Relaxed structures from a DFT study of interstitial H in amorphous In-Ga-Zn oxide (In:Ga:Zn = 5:1:3)

They can include metastable forms and reference structures, such as a clean host or a free molecule. Learned potentials proposed many of the starting structures, and made any amorphous part.

A periodic cell (Ga8HIn40O96Zn24, charge +1), relaxed in HSE06:
169
Lattice="12.8931 0 0 0 12.8931 0 0 0 12.8931" pbc="T T T"
O 3.736 4.15 -0.001
In 9.769 8.441 0.021
In 1.038 10.548 0.038
In 5.745 10.271 0.174
In 6.396 6.875 0.287
O 11.583 1.373 0.439
O 1.479 2.584 0.506
Zn 2.691 5.699 0.481
O 8.853 12.488 0.572
Zn 0.272 4.111 0.723
O 4.284 6.947 0.738
O 4.843 12.084 0.667
O 2 12.242 0.785
Zn 8.11 1.396 1.015
O 8.258 7.258 1.1
O 0.11 9.128 1.071
O 9.474 2.835 1.158
O 6.947 4.863 1.227
O 5.466 2.262 1.273
In 9.114 4.995 1.337
In 3.343 2.333 1.437
O 0.99 5.763 1.382
O 7.243 10.118 1.575
O 4.545 9.634 1.845
Zn 0.881 7.587 1.883
O 9.974 9.37 1.98
O 10.527 6.349 2.073
In 8.88 11.243 2.211
In 3.682 11.825 2.328
Ga 4.199 7.857 2.39
In 11.117 1.813 2.483
O 12.185 3.735 2.471
Zn 11.816 9.497 2.567
O 7.431 1.144 2.868
O 2.626 3.626 2.918
O 3.758 0.9 3.004
O 2.468 7.844 2.954
Zn 5.584 1.604 3.146
O 5.356 6.584 3.143
In 9.112 7.597 3.098
O 9.999 12.89 3.19
O 0.113 1.147 3.266
In 6.57 4.945 3.276
In 12.015 5.717 3.331
In 6.237 9.81 3.379
O 8.585 5.263 3.469
O 12.494 7.802 3.481
In 0.861 3.087 3.731
O 2.319 11.206 3.829
O 5.288 11.597 3.983
O 5.463 3.405 4.052
O 11.98 10.741 4.118
Ga 8.632 1.389 4.194
O 7.376 8.183 4.234
O 8.233 10.825 4.185
O 10.164 2.439 4.275
Zn 3.697 4.256 4.282
O 4.614 8.738 4.292
Zn 2.764 9.384 4.298
In 0.527 12.373 4.416
O 0.859 5.316 4.548
Zn 2.049 6.803 4.571
Ga 5.356 7.148 4.995
O 10.109 8.17 4.979
In 10.262 11.877 5.04
In 9.334 4.202 5.108
O 11.136 5.206 5.222
O 3.732 6.043 5.292
In 12.242 8.714 5.341
Zn 6.783 12.092 5.264
In 3.708 12.134 5.356
O 7.805 2.809 5.462
O 6.518 5.593 5.472
O 1.521 8.473 5.518
O 8.466 0.202 5.618
O 1.957 0.221 5.807
O 0.696 2.959 5.82
In 8.382 9.273 5.751
O 11.906 0.012 5.976
In 5.932 3.613 6.149
O 5.281 0.313 6.188
O 3.683 3.46 6.162
Zn 10.176 6.728 6.385
Zn 2.332 2.022 6.512
In 0.107 5.193 6.519
O 3.65 10.357 6.554
In 12.002 2.009 6.699
O 5.69 7.906 6.712
O 6.799 10.578 6.664
O 9.648 10.728 6.698
Ga 3.51 5.173 6.945
O 12.641 10.109 6.856
Zn 8.201 1.587 7.03
O 9.005 5.192 7.019
O 12.036 7.104 6.976
Ga 5.253 9.638 7.189
In 7.159 6.44 7.301
In 1.775 9.564 7.253
O 8.672 7.96 7.432
O 10.09 2.115 7.527
O 1.922 5.67 7.632
Zn 12.748 12.111 7.642
Ga 5.025 1.097 7.794
O 6.363 2.394 7.822
O 5.174 5.095 7.771
Zn 11.008 10.174 7.924
Zn 8.184 11.448 7.877
O 12.123 3.976 7.994
O 3.302 1.473 8.176
O 0.224 1.246 8.339
O 8.265 0.391 8.637
In 10.027 4.027 8.563
O 1.442 11.315 8.566
Zn 11.687 7.264 8.865
O 2.106 8.434 8.928
H 6.838 0.154 8.99
O 5.069 9.739 9.039
O 11.332 11.813 9.072
In 2.004 0.314 9.253
O 5.864 0.269 9.276
In 10.314 0.725 9.261
O 6.918 6.762 9.343
O 10.871 8.943 9.361
In 8.808 8.603 9.458
O 8.161 10.53 9.566
O 8.195 3.847 9.655
O 10.336 5.818 9.714
In 2.027 6.358 9.697
In 0.142 3.088 9.78
In 5.318 5.236 9.837
In 6.89 2.274 9.968
Zn 5.554 8.146 9.981
Zn 5.317 11.385 10.003
O 10.957 2.598 10.1
O 1.906 4.211 10.085
In 2.308 10.064 10.133
O 12.859 6.572 10.219
O 4.049 6.786 10.232
O 3.368 11.928 10.323
O 5.093 3.298 10.534
In 8.366 5.697 10.716
Zn 11.564 10.549 10.676
O 1.302 1.533 10.818
O 0.367 9.564 11.089
O 9.686 0.439 11.19
In 2.987 2.953 11.294
Ga 11.334 5.673 11.349
O 8.642 7.709 11.283
In 8.453 11.631 11.367
O 6.474 5.429 11.639
O 6.416 11.625 11.582
Ga 0.225 7.809 11.678
O 12.239 4.114 11.853
O 1.912 7.101 11.928
O 5.691 8.507 11.936
O 10.055 10.362 11.978
O 7.089 1.938 12.053
In 10.47 2.775 12.136
Zn 3.646 8.04 12.089
O 2.968 9.921 12.119
O 9.691 4.865 12.178
O 12.535 11.961 12.183
Zn 3.386 12.292 12.214
O 3.774 1.326 12.277
O 11.461 7.28 12.302
Zn 5.646 0.76 12.743
In 5.844 3.693 12.723
Zn 10.727 12.521 12.705
In 0.66 0.829 12.775

A periodic cell (Ga8HIn40O96Zn24, charge -1), relaxed in r2SCAN:
169
Lattice="12.8931 0 0 0 12.8931 0 0 0 12.8931" pbc="T T T"
O 3.866 3.995 0.034
In 9.71 8.398 0.072
In 1.032 10.578 0.099
Zn 10.67 12.629 0.089
In 5.748 10.245 0.15
O 11.544 1.547 0.313
Zn 2.738 5.581 0.443
In 6.369 6.795 0.351
O 1.431 2.471 0.481
O 4.738 11.979 0.598
O 8.785 12.571 0.605
Zn 0.275 4.024 0.705
O 4.249 6.886 0.714
O 1.963 12.247 0.936
O 5.953 1.916 1.012
O 0.145 9.069 1.094
Zn 7.922 1.401 1.197
O 6.974 4.761 1.248
O 8.237 7.208 1.166
In 3.323 2.262 1.298
O 9.364 2.774 1.296
In 9.153 4.936 1.397
O 1.059 5.674 1.4
O 7.261 10.126 1.564
Zn 0.93 7.511 1.812
O 4.573 9.581 1.836
O 10.569 6.355 2.039
O 9.98 9.336 2.032
In 8.9 11.237 2.212
In 3.62 11.803 2.297
In 11.131 1.829 2.397
Ga 4.215 7.817 2.365
O 12.208 3.737 2.468
Zn 11.843 9.439 2.562
O 3.818 0.934 2.832
O 2.661 3.581 2.835
O 2.482 7.821 2.935
O 7.382 0.88 3.065
Zn 5.604 1.56 3.068
O 5.477 6.605 3.059
O 10.085 12.819 3.131
In 9.125 7.557 3.156
O 0.108 1.167 3.274
In 6.662 4.918 3.315
In 12.065 5.706 3.314
In 6.239 9.824 3.375
O 8.682 5.274 3.544
O 12.556 7.768 3.502
In 0.907 3.079 3.73
O 5.448 3.366 3.928
O 2.333 11.179 3.875
O 5.267 11.612 3.971
O 12.021 10.67 4.133
Ga 8.642 1.414 4.236
O 10.198 2.401 4.205
Zn 3.712 4.296 4.175
O 8.248 10.843 4.202
O 7.37 8.192 4.293
O 4.625 8.72 4.273
Zn 2.789 9.352 4.273
In 0.536 12.361 4.365
O 0.938 5.272 4.539
Zn 2.07 6.797 4.559
Ga 5.458 7.169 4.943
O 10.122 8.212 5.004
In 10.268 11.849 5.018
In 9.46 4.13 5.223
O 11.224 5.222 5.23
O 3.795 6.049 5.201
Zn 6.784 12.18 5.226
O 7.785 2.839 5.332
O 6.513 5.561 5.44
In 12.283 8.723 5.358
In 3.718 12.082 5.415
O 1.57 8.463 5.531
O 8.517 0.221 5.679
O 1.98 0.27 5.742
In 8.39 9.339 5.811
O 0.737 2.952 5.862
O 11.922 12.864 5.918
O 3.675 3.49 6.085
In 5.899 3.554 6.082
O 5.241 0.35 6.199
Zn 10.201 6.786 6.386
Zn 2.424 2.02 6.471
In 0.154 5.219 6.53
In 11.981 1.989 6.596
O 3.763 10.309 6.573
O 5.747 7.91 6.678
O 6.861 10.701 6.67
O 9.694 10.788 6.761
Ga 3.544 5.216 6.879
O 12.68 10.059 6.946
Zn 8.292 1.7 7.005
O 10.077 2.649 7.013
O 9.033 5.329 6.992
O 12.053 7.139 6.99
Ga 5.391 9.651 7.202
In 7.186 6.433 7.292
In 1.881 9.553 7.268
O 8.645 8.041 7.481
O 1.985 5.805 7.561
Zn 12.758 11.978 7.582
O 6.393 2.351 7.706
O 5.185 5.083 7.728
Ga 5.037 1.03 7.892
Zn 8.237 11.716 7.908
Zn 10.993 10.123 8
O 12.232 4.093 8.105
O 3.247 1.451 8.219
O 12.706 1.026 8.347
O 1.664 11.416 8.399
O 8.687 0.659 8.638
In 10.06 4.099 8.554
Zn 11.655 7.262 8.89
O 2.243 8.572 9.019
O 5.421 9.719 9.033
O 11.456 11.648 9.21
O 5.904 0.336 9.336
In 1.726 0.465 9.27
O 6.914 6.741 9.334
In 10.719 0.709 9.36
O 10.802 8.898 9.425
O 8.124 3.951 9.455
In 8.717 8.701 9.508
O 8.172 10.7 9.562
In 2.127 6.502 9.663
In 7.139 2.072 9.774
In 5.359 5.163 9.803
O 10.352 5.852 9.77
Zn 5.589 11.424 9.928
In 0.149 3.61 9.993
Zn 5.572 8.117 10.012
O 10.883 2.722 10.094
O 2.158 4.408 10.074
O 0.056 6.626 10.135
In 2.158 10.284 10.194
O 4.139 6.778 10.252
H 3.95 11.574 10.385
O 5.243 3.199 10.5
O 1.209 1.93 10.689
In 8.334 5.693 10.676
Zn 11.511 10.503 10.845
In 3.144 2.939 11.141
O 1.648 12.234 11.061
O 9.882 0.415 11.232
O 0.317 9.549 11.151
O 8.583 7.699 11.307
In 8.542 11.707 11.39
Ga 11.202 5.674 11.468
O 6.469 5.419 11.65
Ga 0.237 7.768 11.659
O 6.508 11.785 11.668
O 7.701 2.23 11.817
O 12.362 4.33 11.85
In 9.913 2.546 12.032
O 1.93 7.081 11.971
O 5.713 8.479 11.97
O 9.94 10.274 12.017
Zn 3.633 8.068 12.097
O 2.964 9.922 12.123
Zn 3.319 12.223 12.116
O 3.842 1.265 12.183
O 9.631 4.798 12.198
O 11.444 7.303 12.297
O 12.31 11.863 12.536
Zn 5.699 0.513 12.556
In 0.619 0.758 12.56
In 6.064 3.557 12.597

A periodic cell (Ga8HIn40O96Zn24, charge -1), relaxed in HSE06:
169
Lattice="12.8931 0 0 0 12.8931 0 0 0 12.8931" pbc="T T T"
O 3.874 3.971 0.045
In 9.699 8.392 0.044
In 1.011 10.583 0.107
Zn 10.671 12.649 0.098
In 5.778 10.237 0.176
O 11.542 1.555 0.317
In 6.38 6.795 0.303
Zn 2.755 5.587 0.414
O 1.406 2.469 0.463
O 4.724 11.94 0.598
O 8.784 12.551 0.609
Zn 0.257 4.028 0.712
O 4.278 6.877 0.712
O 1.951 12.246 0.933
O 6.015 1.905 0.978
O 8.227 7.225 1.139
O 0.171 9.074 1.116
Zn 7.956 1.386 1.212
In 3.271 2.275 1.293
O 9.37 2.788 1.27
O 6.959 4.783 1.255
In 9.131 4.933 1.397
O 1.08 5.668 1.37
O 7.264 10.144 1.596
Zn 0.932 7.496 1.822
O 4.606 9.538 1.838
O 9.989 9.322 2.005
O 10.544 6.333 2.059
In 8.922 11.223 2.213
In 3.616 11.835 2.294
In 11.126 1.82 2.402
Ga 4.223 7.793 2.367
O 12.201 3.743 2.487
Zn 11.848 9.432 2.568
O 3.845 0.956 2.775
O 2.635 3.548 2.869
O 2.494 7.801 2.938
Zn 5.614 1.613 3.023
O 7.384 0.901 3.078
O 5.433 6.59 3.121
In 9.125 7.576 3.133
O 10.168 12.77 3.07
O 0.098 1.179 3.297
In 6.655 4.954 3.327
In 12.037 5.702 3.337
In 6.226 9.809 3.381
O 8.664 5.275 3.548
O 12.56 7.748 3.512
In 0.878 3.087 3.752
O 5.469 3.39 3.94
O 2.347 11.186 3.854
O 5.264 11.599 3.966
O 12.05 10.666 4.142
O 10.139 2.419 4.158
Zn 3.712 4.27 4.184
Zn 2.78 9.35 4.24
O 8.3 10.875 4.205
Ga 8.576 1.483 4.276
O 7.412 8.232 4.261
O 4.621 8.722 4.297
In 0.537 12.363 4.357
O 0.91 5.269 4.561
Zn 2.04 6.799 4.567
Ga 5.37 7.146 4.989
O 10.141 8.216 4.992
In 10.268 11.885 4.992
In 9.459 4.144 5.224
O 11.219 5.212 5.237
O 3.75 6.031 5.232
Zn 6.794 12.169 5.222
O 7.778 2.879 5.376
In 12.294 8.734 5.354
In 3.728 12.047 5.423
O 6.491 5.575 5.468
O 1.574 8.484 5.53
O 1.997 0.244 5.714
O 8.519 0.25 5.673
In 8.422 9.355 5.785
O 0.731 2.936 5.874
O 11.926 12.871 5.911
O 3.675 3.468 6.084
In 5.89 3.581 6.11
O 5.237 0.305 6.221
Zn 10.216 6.79 6.364
Zn 2.429 1.989 6.462
In 0.143 5.214 6.548
In 11.997 1.974 6.625
O 3.771 10.307 6.601
O 6.881 10.686 6.65
O 5.739 7.905 6.686
O 9.713 10.806 6.733
Ga 3.511 5.177 6.897
O 12.693 10.049 6.947
Zn 8.311 1.717 7.021
O 10.107 2.674 6.988
O 9.044 5.349 6.988
O 12.059 7.132 6.985
Ga 5.411 9.653 7.203
In 7.208 6.463 7.279
In 1.89 9.554 7.272
O 8.632 8.075 7.478
O 1.965 5.775 7.589
Zn 12.755 11.97 7.583
O 6.38 2.342 7.703
O 5.144 5.052 7.738
Ga 5.04 1.013 7.897
Zn 8.268 11.713 7.899
Zn 10.998 10.127 7.983
O 12.246 4.093 8.132
O 3.245 1.419 8.212
O 12.703 1.008 8.358
O 1.656 11.414 8.406
O 8.709 0.669 8.632
In 10.08 4.095 8.551
Zn 11.667 7.256 8.891
O 2.233 8.583 9.024
O 5.475 9.72 9.029
O 11.444 11.65 9.204
O 5.911 0.347 9.35
In 1.727 0.462 9.272
O 6.899 6.703 9.312
In 10.719 0.701 9.382
O 8.148 3.945 9.425
O 10.806 8.895 9.401
In 8.736 8.727 9.499
O 8.212 10.716 9.562
In 2.133 6.508 9.674
In 7.136 2.087 9.763
In 5.353 5.163 9.796
O 10.361 5.839 9.77
Zn 5.584 11.427 9.941
In 0.162 3.623 10.016
Zn 5.569 8.109 10.002
O 10.884 2.71 10.096
O 2.159 4.42 10.125
O 0.071 6.638 10.138
O 4.141 6.771 10.24
In 2.116 10.286 10.199
H 3.927 11.558 10.368
O 5.238 3.212 10.507
In 8.335 5.683 10.642
O 1.22 1.937 10.675
Zn 11.496 10.499 10.835
In 3.153 2.933 11.15
O 1.634 12.244 11.053
O 9.873 0.41 11.239
O 0.298 9.55 11.165
O 8.583 7.691 11.265
In 8.541 11.709 11.397
Ga 11.181 5.676 11.476
O 6.484 5.406 11.636
Ga 0.238 7.767 11.658
O 6.514 11.764 11.684
O 7.721 2.271 11.772
O 12.344 4.338 11.847
In 9.908 2.555 12.023
O 1.939 7.105 11.966
O 5.708 8.49 11.97
O 9.919 10.258 11.999
Zn 3.633 8.1 12.125
O 2.924 9.938 12.117
Zn 3.3 12.204 12.121
O 3.825 1.258 12.196
O 9.613 4.814 12.198
O 11.441 7.305 12.296
In 0.613 0.755 12.549
O 12.309 11.872 12.538
Zn 5.671 0.492 12.572
In 6.082 3.554 12.594

A periodic cell (Ga8HIn40O96Zn24, charge -1), relaxed in r2SCAN:
169
Lattice="12.8931 0 0 0 12.8931 0 0 0 12.8931" pbc="T T T"
In 9.744 8.452 0.083
In 1.023 10.554 0.114
In 5.668 10.231 0.178
In 6.38 6.842 0.318
O 11.405 1.453 0.382
Zn 2.691 5.57 0.416
O 8.775 12.586 0.639
Zn 0.184 4.129 0.69
O 4.258 6.808 0.713
O 4.686 11.949 0.749
O 1.326 2.548 0.825
O 1.908 12.306 0.842
O 6.021 1.978 1.099
O 0.076 9.059 1.054
O 8.235 7.249 1.165
Zn 7.941 1.412 1.284
In 3.347 2.436 1.334
O 9.329 2.832 1.349
O 6.958 4.824 1.251
In 9.155 5.008 1.363
O 1.019 5.734 1.363
O 7.228 10.173 1.541
O 4.636 9.405 1.827
Zn 0.904 7.55 1.887
O 10.553 6.402 2.084
O 9.929 9.394 2.051
In 8.823 11.286 2.282
In 11.038 1.878 2.438
Ga 4.179 7.713 2.373
In 3.536 11.944 2.43
O 12.142 3.784 2.48
Zn 11.793 9.452 2.569
O 3.806 1.071 2.826
O 2.691 3.728 2.892
O 2.471 7.793 2.973
O 0.014 1.122 3.14
O 7.371 0.889 3.155
Zn 5.598 1.577 3.195
O 5.375 6.55 3.171
In 9.089 7.594 3.175
In 6.624 4.939 3.31
O 9.994 12.854 3.253
In 12.053 5.739 3.359
In 6.154 9.81 3.362
O 8.636 5.304 3.513
O 12.516 7.826 3.505
In 0.909 3.006 3.568
O 2.121 11.059 3.66
O 5.466 3.397 4.012
O 5.065 11.564 3.95
O 11.946 10.7 4.118
O 7.986 10.836 4.201
Ga 8.684 1.373 4.305
O 10.201 2.437 4.307
Zn 3.716 4.35 4.284
O 7.319 8.175 4.327
Zn 2.786 9.393 4.286
In 0.489 12.331 4.263
O 4.595 8.734 4.371
O 0.908 5.359 4.562
Zn 2.08 6.839 4.647
Ga 5.437 7.196 5.022
O 10.079 8.196 5.008
In 9.402 4.212 5.145
In 10.358 11.915 5.139
O 2.055 0.406 5.219
Zn 6.844 12.159 5.163
O 11.19 5.234 5.258
O 3.783 6.079 5.329
In 12.231 8.759 5.373
O 7.848 2.829 5.481
O 6.538 5.585 5.492
O 1.53 8.508 5.545
In 3.755 12.207 5.539
O 8.598 0.196 5.737
O 0.764 2.978 5.722
In 8.317 9.361 5.84
O 5.503 0.492 5.877
O 12.05 0.009 5.989
In 5.938 3.578 6.137
Zn 2.43 2.003 6.248
O 3.708 3.49 6.177
Zn 10.187 6.792 6.412
In 0.149 5.219 6.535
O 3.653 10.389 6.608
O 9.706 10.69 6.648
In 12.133 2.036 6.705
O 5.719 7.937 6.78
O 6.744 10.698 6.787
O 12.634 10.115 6.937
Ga 3.55 5.208 6.978
O 9.056 5.261 7.007
O 12.044 7.148 7.011
Zn 8.321 1.637 7.05
In 7.193 6.431 7.336
In 1.775 9.573 7.302
Ga 5.245 9.662 7.268
O 10.206 2.21 7.445
O 3.362 0.704 7.474
O 8.665 8.009 7.483
Ga 5.174 0.924 7.646
O 1.96 5.724 7.64
Zn 12.786 12.085 7.706
O 6.335 2.364 7.784
O 5.22 5.091 7.786
Zn 10.934 10.202 7.969
O 12.231 4.005 8.065
Zn 7.552 11.825 8.244
O 0.223 1.2 8.39
In 10.087 4.069 8.559
O 1.51 11.365 8.587
O 8.434 0.675 8.773
Zn 11.664 7.339 8.896
O 5.942 0.013 9.015
O 2.164 8.452 8.982
O 5.016 9.759 9.128
O 11.378 11.79 9.129
In 2.126 0.448 9.221
In 10.498 0.766 9.274
O 6.929 6.827 9.371
O 10.813 8.994 9.435
H 3.355 1.897 9.47
O 8.138 3.997 9.454
In 8.726 8.688 9.501
O 10.363 5.866 9.731
In 2.047 6.369 9.734
O 8.075 10.631 9.674
In 7.124 2.124 9.797
In 5.423 5.171 9.849
In 0.14 3.197 9.98
Zn 5.491 8.118 9.982
Zn 5.229 11.475 10.043
O 10.884 2.672 10.148
O 1.993 4.262 10.149
O 12.872 6.65 10.207
In 2.302 10.11 10.184
O 4.095 6.703 10.254
O 3.327 11.982 10.437
O 5.354 3.2 10.562
In 8.401 5.722 10.701
Zn 11.534 10.573 10.754
O 1.224 1.561 10.934
In 3.207 2.836 11.073
O 0.354 9.594 11.129
O 9.797 0.381 11.21
O 8.622 7.743 11.331
Ga 11.327 5.661 11.375
In 8.42 11.705 11.46
O 6.531 5.44 11.657
Ga 0.214 7.823 11.71
O 6.342 11.848 11.679
O 7.72 2.257 11.83
O 12.369 4.222 11.795
O 5.664 8.485 11.939
O 1.91 7.095 11.95
In 9.888 2.53 12.07
Zn 3.632 8.014 12.135
O 10.014 10.399 12.07
O 9.693 4.803 12.19
O 2.958 9.895 12.187
O 11.434 7.284 12.313
O 12.463 11.938 12.31
Zn 3.271 12.352 12.302
O 3.861 1.335 12.394
In 6.101 3.574 12.625
Zn 5.676 0.51 12.776
In 0.521 0.894 12.831
O 3.844 4.031 12.848
Zn 10.685 12.491 12.832

A periodic cell (Ga8HIn40O96Zn24, charge -1), relaxed in HSE06:
169
Lattice="12.8931 0 0 0 12.8931 0 0 0 12.8931" pbc="T T T"
In 9.725 8.455 0.063
In 5.716 10.237 0.209
In 0.953 10.59 0.155
Zn 2.73 5.578 0.339
In 6.37 6.846 0.273
O 11.409 1.483 0.385
Zn 0.181 4.158 0.695
O 4.273 6.8 0.719
O 8.787 12.575 0.655
O 1.306 2.571 0.758
O 4.646 11.9 0.768
O 1.857 12.348 0.825
O 6.08 1.962 1.054
O 8.212 7.27 1.135
O 0.08 9.052 1.068
Zn 7.985 1.418 1.276
In 3.284 2.461 1.32
O 9.355 2.862 1.333
O 6.951 4.843 1.252
O 1.066 5.752 1.271
In 9.135 5.023 1.355
O 7.234 10.206 1.575
O 4.713 9.308 1.801
Zn 0.895 7.524 1.898
O 9.923 9.396 2.041
O 10.523 6.403 2.1
In 8.825 11.293 2.306
In 11.063 1.921 2.435
Ga 4.186 7.669 2.402
In 3.493 12.012 2.445
O 12.148 3.833 2.498
Zn 11.785 9.435 2.577
O 3.842 1.113 2.765
O 2.666 3.713 2.918
O 2.469 7.772 2.971
O 7.392 0.904 3.147
Zn 5.632 1.623 3.132
In 9.07 7.618 3.15
O 0.018 1.18 3.184
O 5.295 6.466 3.236
In 6.635 4.953 3.314
O 10.008 12.849 3.256
In 11.979 5.756 3.419
In 6.133 9.81 3.373
O 8.631 5.302 3.515
O 12.513 7.81 3.523
O 2.038 11.025 3.515
In 0.879 3.08 3.626
O 4.987 11.532 3.937
O 5.498 3.405 4.016
O 11.964 10.705 4.113
Zn 2.759 9.406 4.22
O 7.95 10.836 4.199
In 0.509 12.346 4.232
Ga 8.702 1.362 4.294
O 10.172 2.466 4.264
Zn 3.747 4.347 4.27
O 7.332 8.185 4.291
O 4.575 8.708 4.353
O 0.862 5.363 4.586
Zn 2.053 6.842 4.657
O 10.089 8.171 4.989
In 9.375 4.211 5.149
Ga 5.367 7.162 5.054
In 10.409 11.932 5.131
O 2.126 0.337 5.178
Zn 6.899 12.145 5.217
O 11.175 5.197 5.293
O 3.737 6.062 5.366
In 12.235 8.777 5.376
O 7.851 2.821 5.504
O 6.532 5.584 5.506
O 1.535 8.537 5.535
In 3.813 12.172 5.592
O 8.65 0.199 5.732
O 0.781 2.958 5.749
In 8.335 9.35 5.81
O 5.544 0.427 5.928
O 12.088 0.017 5.966
In 5.945 3.579 6.148
Zn 2.449 1.956 6.217
O 3.72 3.462 6.157
Zn 10.192 6.787 6.407
In 0.145 5.22 6.569
O 3.681 10.369 6.638
O 9.759 10.649 6.569
In 12.166 2.02 6.741
O 5.717 7.921 6.77
O 6.778 10.669 6.797
O 12.655 10.102 6.945
Zn 8.351 1.636 7.044
Ga 3.532 5.156 6.991
O 9.058 5.262 7.009
O 12.047 7.14 7.013
In 7.203 6.438 7.325
In 1.797 9.566 7.305
Ga 5.278 9.642 7.283
O 3.38 0.696 7.478
O 10.242 2.201 7.46
O 8.65 8.022 7.476
Ga 5.186 0.919 7.675
O 1.954 5.682 7.672
Zn 12.801 12.085 7.706
O 6.324 2.362 7.797
O 5.21 5.047 7.772
Zn 10.941 10.218 7.952
O 12.248 3.993 8.091
Zn 7.519 11.821 8.284
O 0.285 1.16 8.352
In 10.108 4.067 8.556
O 1.521 11.354 8.583
O 8.42 0.698 8.77
Zn 11.676 7.346 8.906
O 2.169 8.474 8.998
O 5.935 12.881 9.034
O 5.102 9.738 9.13
O 11.363 11.811 9.111
In 2.14 0.441 9.216
In 10.466 0.764 9.291
O 8.169 4.003 9.436
O 6.924 6.79 9.351
O 10.802 9 9.408
H 3.375 1.896 9.471
In 8.726 8.705 9.485
O 10.374 5.86 9.727
O 8.122 10.649 9.684
In 7.156 2.154 9.794
In 5.446 5.137 9.821
In 2.062 6.377 9.75
In 0.148 3.228 10.02
Zn 5.442 8.072 9.991
O 10.9 2.654 10.149
Zn 5.203 11.454 10.061
O 1.992 4.27 10.218
O 4.106 6.632 10.187
O 12.886 6.663 10.222
In 2.212 10.123 10.21
O 3.306 11.963 10.433
O 5.376 3.188 10.566
In 8.403 5.728 10.676
Zn 11.49 10.579 10.746
O 1.211 1.561 10.901
In 3.225 2.819 11.071
O 0.306 9.612 11.15
O 9.77 0.381 11.213
O 8.617 7.746 11.296
Ga 11.312 5.684 11.379
In 8.415 11.703 11.48
O 6.542 5.434 11.642
Ga 0.218 7.837 11.718
O 6.341 11.826 11.707
O 7.769 2.319 11.803
O 12.323 4.23 11.802
O 1.946 7.168 11.911
O 5.619 8.503 11.945
In 9.908 2.576 12.064
O 9.982 10.381 12.062
O 9.678 4.841 12.188
O 2.864 9.966 12.215
O 11.428 7.304 12.311
Zn 3.603 8.137 12.278
O 12.428 11.959 12.31
Zn 3.246 12.312 12.311
O 3.828 1.317 12.404
In 6.125 3.574 12.62
Zn 5.619 0.483 12.808
In 0.508 0.912 12.789
O 3.874 4.006 12.843
Zn 10.669 12.536 12.84
